Relaxed structures from a DFT study of As on Sn's site in SnO2 (P42/mnm)

They can include metastable forms and reference structures, such as a clean host or a free molecule. Learned potentials proposed many of the starting structures, and made any amorphous part.

A periodic cell (AsO80Sn39, charge +1), relaxed in HSE06:
120
Lattice="9.5091 -4.7546 -6.3757 -4.7546 -9.5091 6.3757 -9.5091 4.7546 -6.3757" pbc="T T T"
O 0.864 -0.865 -11.341
O 1.418 -3.263 -9.589
O -1.436 -1.438 -9.574
Sn 0 0 -9.606
O -3.249 1.428 -9.588
O -3.836 -5.691 -7.96
O -0.934 -3.843 -7.967
O 3.825 -3.825 -7.981
Sn -2.375 -2.374 -7.969
Sn 2.36 -2.375 -7.975
O -3.823 -0.917 -7.972
O 0.912 -0.917 -7.995
O -5.66 0.93 -7.977
O -3.42 -8.173 -6.376
O -1.502 -6.261 -6.376
O 3.295 -6.206 -6.376
Sn -0.016 -4.769 -6.376
Sn -4.753 -4.743 -6.376
Sn 4.738 -4.742 -6.376
O -3.296 -3.295 -6.376
O 1.44 -3.299 -6.376
O 6.188 -3.28 -6.376
O -1.45 -1.454 -6.376
O -6.211 -1.45 -6.376
Sn -4.747 0.004 -6.376
Sn 0 0 -6.376
O -8.037 1.43 -6.376
O -3.281 1.454 -6.376
O -5.619 -8.644 -4.965
O -0.939 -8.602 -4.796
O 3.845 -8.585 -4.782
Sn -2.408 -7.166 -4.784
Sn -7.133 -7.125 -4.802
Sn 2.377 -7.132 -4.781
Sn 7.162 -7.097 -4.784
O -3.836 -5.691 -4.792
O 0.909 -5.678 -4.782
O 5.694 -5.661 -4.796
O -5.667 -3.828 -4.776
O -0.934 -3.843 -4.784
O 3.825 -3.825 -4.77
Sn -7.132 -2.377 -4.781
Sn -2.375 -2.374 -4.783
Sn 2.36 -2.375 -4.777
O -8.597 -0.926 -4.776
O -3.823 -0.918 -4.779
O 0.912 -0.917 -4.757
O -5.66 0.93 -4.774
Sn -7.13 2.371 -4.802
O -1.505 -10.937 -3.212
Sn -0.009 -9.506 -3.191
Sn 4.771 -9.503 -3.186
O -3.319 -8.07 -3.199
O 1.454 -8.056 -3.191
O 6.228 -8.039 -3.196
O -6.173 -6.245 -3.214
O -1.474 -6.224 -3.196
O 3.3 -6.207 -3.191
Sn -9.518 -4.751 -3.185
Sn -0.017 -4.76 -3.186
Sn 4.764 -4.757 -3.191
Sn -4.738 -4.748 -3.19
O -8.055 -3.301 -3.185
O -3.281 -3.284 -3.18
O 1.418 -3.263 -3.162
O -10.983 -1.47 -3.18
O -6.209 -1.453 -3.185
O -1.436 -1.438 -3.177
Sn -9.526 -0.006 -3.19
Sn -4.745 -0.003 -3.185
O -3.249 1.428 -3.164
Sn 0 0 -3.145
Sn 2.376 -11.879 -1.574
O 0.905 -10.438 -1.602
O -5.666 -8.592 -1.619
O -0.932 -8.591 -1.597
O 3.842 -8.583 -1.6
Sn -7.115 -7.133 -1.599
Sn -2.38 -7.135 -1.593
Sn 2.377 -7.132 -1.595
O -8.58 -5.684 -1.606
O -3.821 -5.666 -1.592
O 0.912 -5.68 -1.6
O -10.448 -3.848 -1.58
O -5.664 -3.83 -1.594
O -0.918 -3.818 -1.584
Sn -11.917 -2.411 -1.592
Sn -7.132 -2.377 -1.595
Sn 2.379 -2.384 -1.574
Sn -2.347 -2.343 -1.592
O -8.6 -0.924 -1.594
O -3.815 -0.906 -1.58
O 0.864 -0.865 -1.411
O -1.474 -10.963 0
O 3.282 -10.938 0
Sn -0.008 -9.512 0
O -3.305 -8.054 0
O 1.456 -8.059 0
O -10.943 -6.229 0
O -6.195 -6.209 0
O -1.459 -6.213 0
Sn -9.493 -4.767 0
Sn -0.002 -4.765 0
Sn -4.739 -4.739 0
O -8.05 -3.303 0
O -3.252 -3.248 0
O -1.335 -1.336 0
As 0 0 0
O 0.905 -10.438 1.601
O -5.666 -8.592 1.619
O -0.932 -8.591 1.597
Sn -7.115 -7.133 1.599
Sn -2.38 -7.135 1.593
O -8.58 -5.684 1.606
O -3.821 -5.666 1.591
O -0.918 -3.818 1.584
O -1.505 -10.937 3.212
O -3.319 -8.07 3.199
O -6.173 -6.245 3.213
O -5.619 -8.644 4.965

A periodic cell (AsO80Sn39, charge +1), relaxed in DD-r2SCAN (24.3% exact exchange):
120
Lattice="9.4416 -4.7208 -6.343 -4.7208 -9.4416 6.343 -9.4416 4.7208 -6.343" pbc="T T T"
O 0.859 -0.86 -11.284
Sn 0 0 -9.556
O 1.405 -3.241 -9.54
O -1.424 -1.427 -9.526
O -3.227 1.415 -9.539
O 0.907 -0.912 -7.953
O -3.807 -5.653 -7.918
O -0.929 -3.814 -7.926
O 3.796 -3.796 -7.941
Sn -2.358 -2.357 -7.927
Sn 2.343 -2.359 -7.934
O -3.794 -0.912 -7.931
O -5.623 0.927 -7.937
O -3.399 -8.119 -6.343
O -1.488 -6.214 -6.343
O 3.274 -6.16 -6.343
Sn -4.719 -4.71 -6.343
Sn -0.017 -4.736 -6.343
Sn 4.704 -4.708 -6.343
O -3.275 -3.274 -6.343
O 1.427 -3.278 -6.343
O 6.144 -3.26 -6.343
O -6.165 -1.437 -6.343
O -1.438 -1.442 -6.343
Sn -4.715 0.005 -6.343
Sn 0 0 -6.343
O -7.983 1.419 -6.343
O -3.259 1.442 -6.343
O -5.58 -8.582 -4.941
O -0.935 -8.54 -4.771
O 3.816 -8.523 -4.757
Sn -7.08 -7.077 -4.777
Sn -2.39 -7.115 -4.76
Sn 2.36 -7.081 -4.756
Sn 7.111 -7.048 -4.759
O -3.807 -5.653 -4.767
O 0.905 -5.64 -4.757
O 5.656 -5.622 -4.771
O -5.629 -3.8 -4.751
O -0.929 -3.814 -4.76
Sn -7.081 -2.36 -4.756
Sn -2.358 -2.357 -4.758
Sn 2.343 -2.359 -4.752
O -8.534 -0.921 -4.751
O -3.794 -0.912 -4.755
Sn -7.083 2.357 -4.777
O 3.796 -3.796 -4.745
O 0.907 -0.912 -4.732
O -5.623 0.927 -4.749
O -1.494 -10.856 -3.196
Sn -0.009 -9.439 -3.174
Sn 4.737 -9.436 -3.169
O -3.297 -8.015 -3.182
O 1.442 -8.001 -3.174
O 6.182 -7.984 -3.179
O -6.126 -6.201 -3.197
O -1.461 -6.179 -3.179
O 3.279 -6.162 -3.174
Sn -9.451 -4.719 -3.169
Sn -4.704 -4.715 -3.174
Sn -0.016 -4.726 -3.169
Sn 4.73 -4.723 -3.174
O -8 -3.28 -3.169
O -3.26 -3.263 -3.163
O -10.902 -1.458 -3.163
O -6.162 -1.441 -3.169
O -1.424 -1.427 -3.16
Sn -9.458 -0.006 -3.174
Sn -4.712 -0.002 -3.169
O 1.405 -3.241 -3.146
Sn 0 0 -3.129
O -3.227 1.415 -3.147
Sn 2.362 -11.798 -1.566
O 0.902 -10.368 -1.593
O -5.628 -8.53 -1.61
O -0.927 -8.529 -1.588
O 3.813 -8.52 -1.592
Sn -7.064 -7.083 -1.591
Sn -2.363 -7.085 -1.584
Sn 2.36 -7.081 -1.587
O -8.517 -5.646 -1.597
O -3.791 -5.628 -1.583
O 0.908 -5.642 -1.592
O -10.376 -3.819 -1.572
O -5.626 -3.802 -1.586
O -0.914 -3.788 -1.575
Sn -11.831 -2.394 -1.583
Sn -7.081 -2.36 -1.587
Sn 2.359 -2.364 -1.566
Sn -2.331 -2.327 -1.583
O -8.536 -0.919 -1.585
O -3.786 -0.902 -1.572
O 0.859 -0.86 -1.401
O -1.461 -10.884 0
O 3.263 -10.86 0
Sn -0.006 -9.447 0
O -3.283 -7.999 0
O 1.445 -8.004 0
O -10.865 -6.181 0
O -6.148 -6.163 0
O -1.446 -6.168 0
Sn -9.425 -4.734 0
Sn -4.704 -4.705 0
Sn -0.001 -4.732 0
O -7.995 -3.281 0
O -3.232 -3.227 0
O -1.322 -1.323 0
As 0 0 0
O 0.902 -10.368 1.594
O -5.628 -8.53 1.611
O -0.927 -8.529 1.588
Sn -7.064 -7.083 1.591
Sn -2.363 -7.085 1.585
O -8.517 -5.646 1.598
O -3.791 -5.628 1.584
O -0.914 -3.788 1.576
O -1.494 -10.856 3.196
O -3.297 -8.015 3.183
O -6.126 -6.201 3.197
O -5.58 -8.582 4.941

A periodic cell (AsO80Sn39, charge +1), relaxed in r2SCAN:
120
Lattice="9.5192 -4.7596 -6.4013 -4.7596 -9.5192 6.4013 -9.5192 4.7596 -6.4013" pbc="T T T"
O 0.869 -0.869 -11.381
O 1.417 -3.267 -9.627
O -1.437 -1.44 -9.612
Sn 0 0 -9.643
O -3.253 1.427 -9.626
O -3.839 -5.697 -7.991
O -0.936 -3.846 -7.999
O 3.828 -3.828 -8.014
Sn -2.378 -2.377 -8
Sn 2.363 -2.378 -8.007
O -3.826 -0.92 -8.004
O 0.914 -0.919 -8.025
O -5.667 0.933 -8.01
O -3.421 -8.179 -6.401
O -1.501 -6.265 -6.401
O 3.3 -6.212 -6.401
Sn -0.016 -4.775 -6.401
Sn -4.758 -4.748 -6.401
Sn 4.743 -4.747 -6.401
O -3.301 -3.3 -6.401
O 1.44 -3.304 -6.401
O 6.193 -3.285 -6.401
O -6.217 -1.45 -6.401
O -1.45 -1.456 -6.401
Sn -4.753 0.005 -6.401
Sn 0 0 -6.401
O -8.046 1.429 -6.401
O -3.285 1.455 -6.401
O -5.628 -8.65 -4.98
O -0.94 -8.61 -4.815
O 3.848 -8.594 -4.801
Sn -2.409 -7.172 -4.802
Sn -7.14 -7.134 -4.821
Sn 2.38 -7.139 -4.799
Sn 7.168 -7.107 -4.802
O -3.839 -5.697 -4.811
O 0.912 -5.685 -4.801
O 5.7 -5.668 -4.815
O -5.674 -3.831 -4.795
O -0.936 -3.846 -4.803
O 3.828 -3.828 -4.789
Sn -7.139 -2.38 -4.8
Sn -2.378 -2.377 -4.802
Sn 2.363 -2.378 -4.796
O -8.605 -0.928 -4.795
O -3.826 -0.92 -4.799
O 0.914 -0.919 -4.777
O -5.667 0.933 -4.793
Sn -7.139 2.374 -4.821
O -1.507 -10.946 -3.224
Sn -0.009 -9.516 -3.204
Sn 4.776 -9.513 -3.198
O -3.322 -8.079 -3.211
O 1.455 -8.066 -3.203
O 6.233 -8.049 -3.208
O -6.177 -6.252 -3.226
O -1.473 -6.23 -3.208
O 3.305 -6.213 -3.203
Sn -9.528 -4.757 -3.197
Sn -4.743 -4.754 -3.203
Sn -0.016 -4.765 -3.198
Sn 4.769 -4.763 -3.204
O -8.064 -3.306 -3.198
O -3.286 -3.289 -3.193
O 1.417 -3.267 -3.175
O -10.992 -1.471 -3.193
O -6.214 -1.453 -3.198
O -1.437 -1.44 -3.191
Sn -9.535 -0.006 -3.203
Sn -4.75 -0.003 -3.197
Sn 0 0 -3.16
O -3.253 1.427 -3.177
Sn 2.379 -11.893 -1.58
O 0.907 -10.452 -1.608
O -5.673 -8.6 -1.624
O -0.933 -8.6 -1.603
O 3.845 -8.591 -1.606
Sn -7.122 -7.141 -1.605
Sn -2.382 -7.142 -1.599
Sn 2.38 -7.139 -1.601
O -8.588 -5.691 -1.612
O -3.823 -5.673 -1.598
O 0.915 -5.688 -1.606
O -10.46 -3.851 -1.586
O -5.671 -3.834 -1.6
O -0.921 -3.822 -1.59
Sn -11.928 -2.413 -1.599
Sn -7.139 -2.38 -1.602
Sn 2.38 -2.385 -1.58
Sn -2.351 -2.347 -1.599
O -8.607 -0.926 -1.6
O -3.819 -0.909 -1.586
O 0.869 -0.869 -1.421
O -1.474 -10.974 0
O 3.287 -10.948 0
Sn -0.007 -9.524 0
O -3.309 -8.063 0
O 1.457 -8.069 0
O -10.953 -6.234 0
O -6.2 -6.215 0
O -1.458 -6.219 0
Sn -9.502 -4.772 0
Sn -0.001 -4.771 0
Sn -4.743 -4.744 0
O -8.06 -3.307 0
O -3.259 -3.254 0
O -1.339 -1.34 0
As 0 0 0
O 0.907 -10.452 1.609
O -5.673 -8.6 1.624
O -0.933 -8.6 1.603
Sn -7.122 -7.141 1.606
Sn -2.382 -7.142 1.599
O -8.588 -5.691 1.613
O -3.823 -5.673 1.598
O -0.921 -3.822 1.59
O -1.507 -10.946 3.225
O -3.323 -8.079 3.211
O -6.177 -6.252 3.226
O -5.628 -8.65 4.98
